Relaxed surfaces of Ac2GaN3 (C2/c)

Miller indices refer to the conventional cell with roughly a = 5.8 Å, b = 11.3 Å, c = 12.4 Å, beta = 87.0°. A slab's termination, or an adsorbate's site, needn't be the most stable one. Unless it was free, the lattice is the bulk crystal's, which may come from another functional.

A (010) slab (16 Ac, 8 Ga and 24 N atoms), relaxed in r2SCAN+rVV10:
48
Lattice="5.8213 0 0 0.6832 12.345 0 0 0 26.0387" pbc="T T F"
Ac 4.466 1.83 7.985
Ac 1.697 4.342 7.985
N 1.017 1.655 8.314
N 5.146 4.518 8.314
Ac 4.699 7.077 8.959
Ac 2.147 11.441 8.959
N 2.058 6.481 9.123
N 4.788 12.037 9.123
N 0.512 9.259 9.336
N 3.081 3.086 10
Ga 1.454 2.014 10.206
Ga 4.709 4.159 10.206
Ga 1.825 8.172 10.156
Ga 5.021 10.345 10.156
N 3.423 9.259 10.337
N 1.552 0.328 11.219
N 4.611 5.845 11.219
N 0.171 3.086 11.27
Ac 4.392 0.883 11.403
Ac 1.771 5.289 11.403
N 1.51 7.768 12.18
N 5.336 10.749 12.18
Ac 4.756 8.081 12.461
Ac 2.091 10.437 12.461
Ac 1.503 1.908 13.578
Ac 4.66 4.264 13.578
N 4.079 1.596 13.859
N 2.084 4.577 13.859
Ac 1.823 7.056 14.635
Ac 5.023 11.462 14.635
N 4.804 6.5 14.82
N 3.423 9.259 14.769
N 2.042 12.017 14.82
N 0.171 3.086 15.702
Ga 4.706 8.186 15.833
Ga 2.14 10.331 15.833
Ga 4.394 2 15.882
Ga 1.769 4.173 15.882
N 0.512 9.259 16.039
N 3.081 3.086 16.703
N 4.627 0.308 16.916
N 1.536 5.864 16.916
Ac 1.447 0.904 17.079
Ac 4.716 5.268 17.079
N 4.27 7.827 17.725
N 2.577 10.69 17.725
Ac 1.897 8.003 18.054
Ac 4.949 10.515 18.054

A (010) slab (16 Ac, 8 Ga and 24 N atoms), relaxed in r2SCAN+rVV10:
48
Lattice="5.8213 0 0 0.6832 12.345 0 0 0 27.0645" pbc="T T F"
N 0.171 3.086 7.996
Ga 4.48 2.097 8.2
Ga 1.683 4.076 8.2
N 4.561 0.431 9.041
N 3.081 3.086 8.989
N 1.602 5.741 9.041
Ac 1.488 0.763 9.069
Ac 4.674 5.409 9.069
N 4.372 7.773 10.001
N 2.474 10.745 10.001
Ac 1.931 8.043 10.092
Ac 4.915 10.475 10.092
Ac 4.42 1.856 11.313
Ac 1.743 4.316 11.313
N 1.188 1.559 11.479
N 4.975 4.614 11.479
N 1.999 6.639 12.362
Ac 4.74 7.152 12.369
Ac 2.106 11.365 12.369
N 4.847 11.878 12.362
N 0.512 9.259 12.691
N 3.081 3.086 13.379
Ga 1.496 1.992 13.485
Ga 4.667 4.181 13.485
Ga 1.838 8.164 13.58
Ga 5.009 10.353 13.58
N 3.423 9.259 13.685
N 0.171 3.086 14.374
N 1.657 0.467 14.703
Ac 4.398 0.98 14.695
Ac 1.765 5.193 14.695
N 4.506 5.706 14.703
N 1.529 7.731 15.586
N 5.317 10.786 15.586
Ac 4.762 8.029 15.752
Ac 2.084 10.489 15.752
Ac 1.589 1.87 16.972
Ac 4.574 4.302 16.972
N 4.031 1.6 17.064
N 2.132 4.572 17.064
N 4.902 6.604 18.024
Ac 1.83 6.936 17.995
Ac 5.016 11.582 17.995
N 1.944 11.914 18.024
N 3.423 9.259 18.075
Ga 4.822 8.269 18.865
Ga 2.025 10.248 18.865
N 0.512 9.259 19.069

A (101) slab (32 Ac, 16 Ga and 48 N atoms), relaxed in r2SCAN+rVV10 with the first 48 atoms held:
96
Lattice="11.2349 0 0 0 13.3716 0 0 0 25.4325" pbc="T T F"
Ga 5.623 2.02 10.587
Ac 2.311 2.168 10.62
Ga 11.23 8.706 10.587
Ac 3.307 8.854 10.62
N 7.558 2.261 11.043
Ac 10.067 3.04 11.022
N 4.503 3.591 11.041
N 9.294 8.946 11.043
Ac 6.785 9.726 11.022
N 1.114 10.277 11.041
N 0.015 0.547 11.373
N 4.566 0.547 11.373
N 1.051 7.233 11.373
N 5.603 7.233 11.373
N 1.114 4.188 11.705
Ac 6.785 4.739 11.723
N 9.294 5.519 11.702
N 4.503 10.874 11.705
Ac 10.067 11.425 11.723
N 7.558 12.204 11.702
Ac 3.307 5.612 12.126
Ac 2.311 12.297 12.126
Ga 11.23 5.76 12.158
Ga 5.623 12.445 12.158
Ga 0.005 0.901 13.274
Ac 7.928 1.049 13.307
Ga 5.612 7.587 13.274
Ac 8.924 7.735 13.307
N 1.941 1.142 13.73
Ac 4.449 1.922 13.709
N 10.121 2.473 13.728
N 3.677 7.828 13.73
Ac 1.168 8.608 13.709
N 6.732 9.159 13.728
N 6.669 6.114 14.06
N 11.22 6.114 14.06
N 5.632 12.8 14.06
N 10.183 12.8 14.06
N 6.732 3.069 14.392
Ac 1.168 3.621 14.41
N 3.677 4.4 14.389
N 10.121 9.755 14.392
Ac 4.449 10.306 14.41
N 1.941 11.086 14.389
Ac 8.924 4.493 14.813
Ga 5.612 4.641 14.845
Ac 7.928 11.179 14.813
Ga 0.005 11.327 14.845
Ga 0.075 3.172 8.193
Ac 7.913 3.217 8.19
Ga 5.543 9.858 8.193
Ac 8.939 9.903 8.19
Ac 4.369 4.1 8.439
Ac 1.248 10.785 8.439
N 1.889 3.552 8.483
N 3.728 10.238 8.483
N 5.795 1.771 8.638
N 10.109 4.639 8.584
N 11.057 8.457 8.638
N 6.744 11.325 8.584
N 10.236 1.67 8.683
N 6.617 8.356 8.683
Ac 1.221 6.086 8.964
Ac 4.396 12.772 8.964
N 6.748 5.164 9.085
N 10.104 11.85 9.085
N 3.688 6.406 9.219
N 1.929 13.092 9.219
Ga 0.019 0.141 9.418
Ga 5.599 6.827 9.418
Ac 8.891 6.632 9.455
Ac 7.961 13.317 9.455
Ac 2.343 0.029 15.977
Ga 11.216 6.52 16.015
Ac 3.274 6.715 15.977
Ga 5.636 13.205 16.015
N 7.547 0.255 16.213
N 9.306 6.94 16.213
N 4.486 1.496 16.347
N 1.131 8.182 16.347
Ac 10.014 0.574 16.469
Ac 6.839 7.26 16.469
N 0.999 4.991 16.749
N 4.618 11.677 16.749
N 1.126 2.022 16.848
N 5.44 4.89 16.795
N 4.491 8.708 16.848
N 0.178 11.575 16.795
N 9.345 3.108 16.95
N 7.507 9.794 16.95
Ac 6.866 2.561 16.994
Ac 9.987 9.247 16.994
Ac 3.321 3.444 17.243
Ga 11.16 3.489 17.24
Ac 2.296 10.13 17.243
Ga 5.692 10.175 17.24

A (111) slab (24 Ac, 12 Ga and 36 N atoms), relaxed in r2SCAN+rVV10:
72
Lattice="6.3268 0 0 -2.3638 13.161 0 0 0 29.4814" pbc="T T F"
Ac -0.896 6.354 7.889
Ga 2.847 3.975 8.177
N 1.505 5.271 8.241
Ac 1.124 0.006 8.404
N 2.086 2.264 8.387
N 0.623 8.189 8.618
Ac 2.346 9.934 8.757
N 1.141 12.356 8.756
N 4.557 4.239 9.063
Ga 1.902 6.862 9.266
N 3.724 7.534 9.502
Ac 4.064 1.492 9.695
N -1.448 11.139 10.028
Ac 0.575 3.673 10.192
Ga 0.428 11.676 10.457
N 0.166 1.074 10.57
Ac -0.701 8.71 10.721
N 1.194 6.334 11.065
N 1.554 10.171 11.068
Ac 3.681 5.226 11.386
N 0.834 13.151 11.711
Ac 3.412 11.973 11.837
Ga 1.648 1.22 11.884
N 2.592 2.961 11.862
Ga 0.312 5.897 12.724
Ac 2.445 8.302 12.683
N -0.63 4.15 12.78
N -1.231 7.139 12.962
Ac 4.561 1.902 13.321
N 4.329 10.116 13.36
N 0.842 0.793 13.589
Ac 0.121 11.678 13.805
N 1.882 5.96 14.014
Ga -0.891 8.683 14.137
Ac 1.321 3.368 14.395
N 0.995 9.278 14.524
N 2.231 12.841 14.958
Ac 4.269 5.59 15.087
Ga 0.154 0.276 15.345
N 3.708 2.998 15.468
Ac 3.105 10.441 15.676
N 4.748 8.165 15.892
N -1.103 12.003 16.121
Ac 1.029 7.056 16.16
N 0.494 1.819 16.52
N -0.107 4.808 16.702
Ac 3.145 0.656 16.798
Ga 5.278 3.061 16.758
N 2.998 5.997 17.62
Ga 3.941 7.739 17.597
Ac -0.186 10.146 17.644
N 2.392 8.968 17.77
Ac 1.908 3.733 18.095
N 4.396 2.624 18.417
N 1.672 11.948 18.413
Ac -0.036 0.248 18.76
N -0.904 7.884 18.911
Ga 2.797 10.444 19.024
Ac 5.015 5.285 19.289
N -1.653 10.98 19.453
Ac 1.526 7.467 19.787
N 1.866 1.424 19.979
Ga 3.688 2.096 20.215
N 1.032 4.72 20.419
N 2.085 9.763 20.726
Ac 0.879 12.185 20.724
N 4.966 0.77 20.864
N 3.503 6.694 21.094
Ac 4.465 8.953 21.077
N 4.084 3.687 21.24
Ga 2.743 4.983 21.305
Ac 0.159 2.604 21.593

A (011) slab (24 Ac, 12 Ga and 36 N atoms), relaxed in r2SCAN+rVV10:
72
Lattice="5.8213 0 0 0.6832 16.692 0 0 0 29.8188" pbc="T T F"
N 3.169 6.136 8.312
Ga 2.086 7.611 8.268
N 0.456 6.967 8.948
Ac 1.719 4.367 9.25
N 2.427 9.251 9.183
Ga 4.697 5.993 9.37
Ac 4.988 9.102 9.504
N 4.947 4.082 9.803
N 4.812 11.756 10.213
Ac 4.632 1.752 10.314
Ac 2.199 11.383 10.438
N 2.272 2.07 10.545
Ac 4.972 14.102 10.918
N 4.446 7.117 11.189
Ac 1.835 7.461 11.268
N 2.493 14.034 11.349
N 1.686 4.998 11.824
N 0.559 9.89 12.031
Ac 2.269 16.492 11.975
Ga 5.067 11.31 12.083
Ga 1.743 3.059 12.153
Ac 4.625 4.726 12.259
N 4.775 16.557 12.323
N 5.846 2.321 12.688
N 3.391 10.666 12.804
N 5.384 13.012 13.145
Ac 4.728 8.249 13.424
Ga 4.317 1.501 13.529
Ga 1.814 9.825 13.545
N 2.971 2.95 13.701
Ac 2.164 13.06 13.674
N 1.997 7.869 13.849
N 1.985 15.679 14.372
Ac 1.736 5.405 14.486
N 5.054 5.84 14.611
Ac 5.111 15.23 14.579
Ac 1.394 1.461 15.24
N 1.45 10.852 15.207
Ac 4.769 11.287 15.333
N 4.52 1.013 15.447
N 4.508 8.823 15.97
Ac 4.341 3.632 16.145
N 3.534 13.742 16.117
Ga 4.691 6.867 16.274
Ga 2.187 15.191 16.29
Ac 1.776 8.443 16.395
N 1.121 3.68 16.674
N 3.114 6.026 17.015
N 0.659 14.371 17.131
N 1.73 0.135 17.496
Ac 1.88 11.966 17.56
Ga 1.438 5.382 17.736
Ga 4.762 13.633 17.666
Ac 4.236 0.2 17.844
N 5.945 6.802 17.788
N 4.819 11.694 17.995
N 4.012 2.658 18.47
Ac 4.669 9.231 18.551
N 2.058 9.575 18.63
Ac 1.533 2.59 18.901
N 4.232 14.622 19.273
Ac 4.305 5.309 19.381
Ac 1.873 14.94 19.505
N 1.693 4.936 19.606
N 1.558 12.61 20.016
Ac 1.516 7.59 20.315
Ga 1.807 10.698 20.448
N 4.077 7.441 20.635
Ac 4.786 12.325 20.569
N 6.049 9.725 20.871
N 3.335 10.556 21.507
Ga 4.419 9.081 21.551

A (001) slab (8 Ac, 4 Ga and 12 N atoms), relaxed in r2SCAN+rVV10:
24
Lattice="5.8213 0 0 2.9107 5.6175 0 0 0 27.3392" pbc="T T F"
N 1.333 1.317 8.111
Ac 4.773 1.371 8.423
N 5.043 3.636 9.26
Ga 4.654 5.597 9.415
Ac 1.773 3.26 9.499
N 0.106 0.066 10.53
N 3.062 1.055 10.563
Ga 4.349 0.01 11.621
Ac 4.406 3.315 11.808
N 6.974 3.657 12.038
Ac 1.442 1.152 12.739
N 4.543 1.101 13.264
N 4.189 4.516 14.076
Ac 7.29 4.465 14.6
N 1.758 1.961 15.301
Ac 4.326 2.302 15.531
Ga 4.383 5.608 15.718
N 5.67 4.562 16.776
N 8.626 5.552 16.81
Ac 6.959 2.357 17.84
Ga 4.078 0.021 17.924
N 3.689 1.981 18.079
Ac 3.959 4.246 18.916
N 7.399 4.3 19.228

A (010) slab (24 Ac, 12 Ga and 36 N atoms), relaxed in r2SCAN+rVV10 with the first 32 atoms held:
72
Lattice="5.8213 0 0 0.6832 12.345 0 0 0 31.6561" pbc="T T F"
N 1.475 7.803 12.151
N 5.371 10.714 12.151
Ac 4.741 8.052 12.521
Ac 2.105 10.466 12.521
Ac 1.489 1.879 13.517
Ac 4.674 4.293 13.517
N 4.044 1.631 13.887
N 2.119 4.542 13.887
N 4.9 6.575 14.714
Ac 1.794 7.091 14.66
Ac 5.052 11.426 14.66
N 1.947 11.942 14.714
N 3.423 9.259 14.777
Ga 4.373 2.028 15.823
N 0.171 3.086 15.813
Ga 1.79 4.144 15.823
Ga 4.714 8.201 15.833
N 0.512 9.259 15.843
Ga 2.132 10.317 15.833
N 4.558 0.403 16.942
N 3.081 3.086 16.88
N 1.605 5.77 16.942
Ac 1.453 0.919 16.996
Ac 4.71 5.254 16.996
N 4.386 7.803 17.769
N 2.46 10.714 17.769
Ac 1.83 8.052 18.139
Ac 5.016 10.466 18.139
Ac 4.399 1.879 19.135
Ac 1.763 4.293 19.135
N 1.134 1.631 19.505
N 5.029 4.542 19.505
Ac 4.469 1.825 7.988
Ac 1.694 4.348 7.988
N 1.014 1.658 8.326
N 5.149 4.515 8.326
Ac 4.686 7.103 8.981
Ac 2.16 11.415 8.981
N 2.056 6.472 9.145
N 4.79 12.046 9.145
N 0.512 9.259 9.277
N 3.081 3.086 10.011
Ga 1.458 2.018 10.207
Ga 4.705 4.154 10.207
Ga 1.811 8.197 10.155
Ga 5.035 10.321 10.155
N 3.423 9.259 10.264
N 1.578 0.351 11.25
N 0.171 3.086 11.291
N 4.585 5.821 11.25
Ac 4.395 0.849 11.403
Ac 1.768 5.324 11.403
Ac 4.736 7.021 20.253
Ac 2.11 11.496 20.253
N 1.92 6.524 20.406
N 0.512 9.259 20.365
N 4.926 11.994 20.406
N 3.081 3.086 21.392
Ga 1.8 8.191 21.449
Ga 5.046 10.327 21.449
Ga 1.47 2.024 21.501
Ga 4.693 4.148 21.501
N 3.423 9.259 21.645
N 0.171 3.086 22.379
N 1.714 0.299 22.511
N 4.448 5.873 22.511
Ac 4.344 0.93 22.675
Ac 1.819 5.242 22.675
N 1.355 7.83 23.33
N 5.491 10.687 23.33
Ac 4.81 7.997 23.668
Ac 2.036 10.52 23.668
